Relaxed structures: R32 Ni3Se2(01-12) on P212121 BaSiO3(001)

4 cells of Ni3Se2(01-12) on 4 of BaSiO3(001), with [2-201] along [110]; the film is strained by +3.8% and −1.7% in the plane and −0.8% along its normal. The learned potential PET-MAD placed the film on the substrate, for up to three pairs of terminations. DFT then relaxed up to 6 Å on each side of the interface, with the rest of the substrate held and the rest of the film rigid, and the same atoms of each slab alone.

The interface (24 Ba, 48 Ni, 72 O, 32 Se and 24 Si atoms), relaxed in r2SCAN+rVV10:
200
Lattice="4.5694 5.5765 0 -9.1388 11.153 0 0 0 44.8" pbc="T T F"
O -1.097 2.272 7.199
O -5.666 7.848 7.199
O -1.097 7.848 7.199
O -5.666 13.425 7.199
Ba 1.258 3.793 7.489
Ba -3.311 9.37 7.489
Ba 1.258 9.37 7.489
Ba -3.311 14.946 7.489
O -1.102 5.154 7.986
O 3.467 5.154 7.986
O -5.672 10.731 7.986
O -1.102 10.731 7.986
Si -0.798 1.128 8.256
Si -5.368 6.704 8.256
Si -0.798 6.704 8.256
Si -5.368 12.281 8.256
O 0.84 1.173 8.636
O -3.729 6.75 8.636
O 0.84 6.75 8.636
O -3.729 12.326 8.636
O -1.443 7.092 9.765
O 3.126 7.092 9.765
O -6.013 12.668 9.765
O -1.443 12.668 9.765
Si -3.067 7.233 10.084
Si 1.502 7.233 10.084
Si -7.636 12.809 10.084
Si -3.067 12.809 10.084
O 1.205 3.227 10.273
O -3.364 8.803 10.273
O 1.205 8.804 10.273
O -3.364 14.38 10.273
Ba -1.025 4.535 10.939
Ba 3.545 4.535 10.939
Ba -5.594 10.111 10.939
Ba -1.025 10.111 10.939
O -3.41 6.241 11.289
O 1.159 6.241 11.289
O -7.98 11.817 11.289
O -3.41 11.817 11.289
O -1.158 3.43 13.323
O -5.727 9.006 13.323
O -1.158 9.006 13.323
O -5.727 14.583 13.323
Ba 1.054 1.756 13.646
Ba -3.515 7.333 13.646
Ba 1.054 7.333 13.646
Ba -3.515 12.909 13.646
O -1.171 6.024 14.234
O 3.398 6.024 14.234
O -5.74 11.601 14.234
O -1.171 11.601 14.234
Si -1.471 4.471 14.497
Si 3.098 4.471 14.497
Si -6.04 10.048 14.497
Si -1.471 10.048 14.497
O -3.093 4.358 14.866
O 1.476 4.358 14.866
O -7.663 9.934 14.866
O -3.093 9.934 14.866
O -0.809 4.007 15.955
O -5.378 9.584 15.955
O -0.809 9.584 15.955
O -5.378 15.16 15.955
Si 0.814 3.893 16.324
Si -3.756 9.47 16.324
Si 0.814 9.47 16.324
Si -3.756 15.046 16.324
O 1.114 2.341 16.587
O -3.456 7.917 16.587
O 1.114 7.917 16.587
O -3.456 13.494 16.587
Ba -1.231 6.609 17.174
Ba 3.339 6.609 17.174
Ba -5.8 12.185 17.174
Ba -1.231 12.185 17.174
O -3.443 4.935 17.498
O 1.127 4.935 17.498
O -8.012 10.512 17.498
O -3.443 10.512 17.498
O -1.112 2.193 19.474
O -5.613 13.312 19.517
O -5.546 7.602 19.638
O -1.304 7.594 19.569
Ba -3.312 14.922 19.843
Ba 1.261 3.83 19.851
Ba -3.344 9.351 19.876
Ba 1.291 9.448 19.91
O 3.492 5.177 20.409
O -5.694 10.707 20.408
O -1.118 10.601 20.591
Si -0.781 1.163 20.653
O -1.029 5.083 20.655
Si -5.339 12.248 20.682
Si -5.334 6.57 20.842
Si -0.819 6.672 20.779
O 0.844 1.29 20.971
O 0.807 6.94 20.977
O -3.718 12.3 21.059
O -3.739 6.545 21.34
O 3.114 7.208 22.099
O -6.018 12.721 22.124
O -1.44 7.141 22.265
O -1.462 12.647 22.263
Si 1.482 7.297 22.48
Si -7.658 12.788 22.488
Si -3.109 12.737 22.57
Si -3.051 7.265 22.671
O -3.4 8.822 22.684
O 1.193 8.855 22.75
O -3.404 14.304 22.734
O 1.2 3.186 22.774
Ba 3.552 4.491 23.165
Ba -5.714 10.132 23.276
Ba -0.918 4.499 23.402
Ba -1.123 10.066 23.41
O 1.137 6.13 23.494
O -7.988 11.624 23.508
O -3.431 11.636 23.669
O -3.272 6.387 24.012
Se -3.279 4.06 25.938
Ni -3.412 6.464 25.943
Se -4.369 8.651 25.88
Se -5.434 12.861 25.891
Se 2.583 5.785 26.011
Ni -4.295 10.909 26.588
Ni 2.608 7.964 26.749
Ni -5.429 15.036 26.711
Ni -0.139 10.532 27.449
Ni -5.823 9.217 27.519
Ni -6.972 13.343 27.508
Ni 1.014 6.343 27.557
Ni -2.304 4.52 28.025
Ni -3.395 8.805 27.955
Ni -4.567 12.957 28.056
Ni 3.408 5.939 28.157
Se -3.533 6.52 28.611
Se -2.397 13.322 28.746
Se -0.172 4.909 28.756
Se -1.266 9.119 28.757
Se -8.121 11.902 28.754
Se -4.67 10.72 28.857
Se -5.843 14.85 28.945
Se 2.155 7.87 28.973
Ni 1.133 3.083 29.543
Ni -1.111 11.476 29.511
Ni -0.016 7.275 29.554
Ni -6.832 10.084 29.554
Ni -1.882 5.73 30.203
Ni -2.972 9.906 30.231
Ni -0.677 1.524 30.287
Ni -4.106 14.076 30.258
Ni 0.535 5.199 30.97
Ni -6.294 7.983 30.97
Ni -0.594 9.39 30.977
Ni -7.436 12.161 30.98
Se -2.973 4.261 31.676
Se 2.739 5.655 31.676
Se -4.115 8.443 31.676
Se -5.258 12.626 31.676
Se 0.45 2.945 31.76
Se -0.692 7.128 31.76
Se -7.546 9.916 31.76
Se -1.835 11.31 31.76
Ni -1.712 2.376 32.453
Ni -2.854 6.558 32.453
Ni -3.997 10.741 32.453
Ni -5.139 14.923 32.453
Ni 1.025 6.372 33.182
Ni -5.83 9.16 33.182
Ni -0.118 10.554 33.182
Ni -6.972 13.342 33.182
Ni -2.285 4.476 33.894
Ni 3.426 5.87 33.894
Ni -3.428 8.658 33.894
Ni -4.57 12.841 33.894
Se -0.09 4.889 34.581
Se -1.232 9.071 34.581
Se -8.086 11.86 34.581
Se -2.374 13.254 34.581
Se -3.561 6.436 34.69
Se 2.151 7.83 34.69
Se -4.703 10.618 34.69
Se -5.845 14.801 34.69
Ni 1.226 3 35.394
Ni 0.084 7.182 35.394
Ni -6.77 9.97 35.394
Ni -1.058 11.364 35.394
Ni -0.699 1.583 35.936
Ni -1.841 5.766 35.936
Ni -2.984 9.948 35.936
Ni -4.126 14.13 35.936
Ni 0.264 4.877 36.81
Ni -0.879 9.059 36.81
Ni -7.733 11.847 36.81
Ni -2.021 13.242 36.81
Se 0.455 2.689 37.593
Se -0.687 6.872 37.593
Se -7.541 9.66 37.593
Se -1.829 11.054 37.593

The strained slab of R32 Ni3Se2(01-12) alone (48 Ni and 32 Se atoms), relaxed in r2SCAN+rVV10:
80
Lattice="4.5694 5.5765 0 -9.1388 11.153 0 0 0 25.6" pbc="T T F"
Se -3.163 4.45 6.966
Se 2.548 5.844 6.966
Se -4.306 8.632 6.966
Se -5.448 12.815 6.966
Ni -3.234 6.679 7.709
Ni 2.478 8.073 7.709
Ni -4.376 10.862 7.709
Ni -5.518 15.044 7.709
Ni 1.004 6.364 8.575
Ni -5.85 9.152 8.575
Ni -0.138 10.547 8.575
Ni -6.992 13.335 8.575
Ni -2.324 4.585 9.134
Ni 3.387 5.979 9.134
Ni -3.467 8.768 9.134
Ni -4.609 12.95 9.134
Se -0.161 4.937 9.828
Se -1.303 9.12 9.828
Se -8.157 11.908 9.828
Se -2.446 13.302 9.828
Se -3.579 6.512 9.963
Se 2.133 7.907 9.963
Se -4.721 10.695 9.963
Se -5.864 14.877 9.963
Ni 1.119 3.089 10.618
Ni -0.024 7.271 10.618
Ni -6.878 10.059 10.618
Ni -1.166 11.453 10.618
Ni -0.725 1.538 11.331
Ni -1.868 5.72 11.331
Ni -3.01 9.902 11.331
Ni -4.152 14.085 11.331
Ni 0.52 5.193 12.054
Ni -6.334 7.981 12.054
Ni -0.622 9.375 12.054
Ni -7.476 12.163 12.054
Se 0.42 2.944 12.843
Se -3.003 4.26 12.759
Se 2.709 5.654 12.759
Se -0.722 7.126 12.843
Se -4.145 8.442 12.759
Se -7.577 9.914 12.843
Se -1.865 11.309 12.843
Se -5.288 12.624 12.759
Ni -1.742 2.374 13.536
Ni -2.885 6.557 13.536
Ni -4.027 10.739 13.536
Ni -5.169 14.922 13.536
Ni 0.994 6.371 14.266
Ni -5.86 9.159 14.266
Ni -0.148 10.553 14.266
Ni -7.002 13.341 14.266
Ni -2.316 4.474 14.978
Ni 3.396 5.869 14.978
Ni -3.458 8.657 14.978
Ni -4.6 12.839 14.978
Se -0.12 4.888 15.664
Se -1.262 9.07 15.664
Se -8.116 11.858 15.664
Se -2.405 13.252 15.664
Se -3.591 6.435 15.774
Se 2.121 7.829 15.774
Se -4.733 10.617 15.774
Se -5.876 14.799 15.774
Ni 1.196 2.998 16.477
Ni 0.054 7.181 16.477
Ni -6.8 9.969 16.477
Ni -1.089 11.363 16.477
Ni -0.729 1.582 17.019
Ni -1.871 5.764 17.019
Ni -3.014 9.947 17.019
Ni -4.156 14.129 17.019
Ni 0.234 4.875 17.894
Ni -0.909 9.058 17.894
Ni -7.763 11.846 17.894
Ni -2.051 13.24 17.894
Se 0.425 2.688 18.677
Se -0.717 6.871 18.677
Se -7.571 9.659 18.677
Se -1.859 11.053 18.677
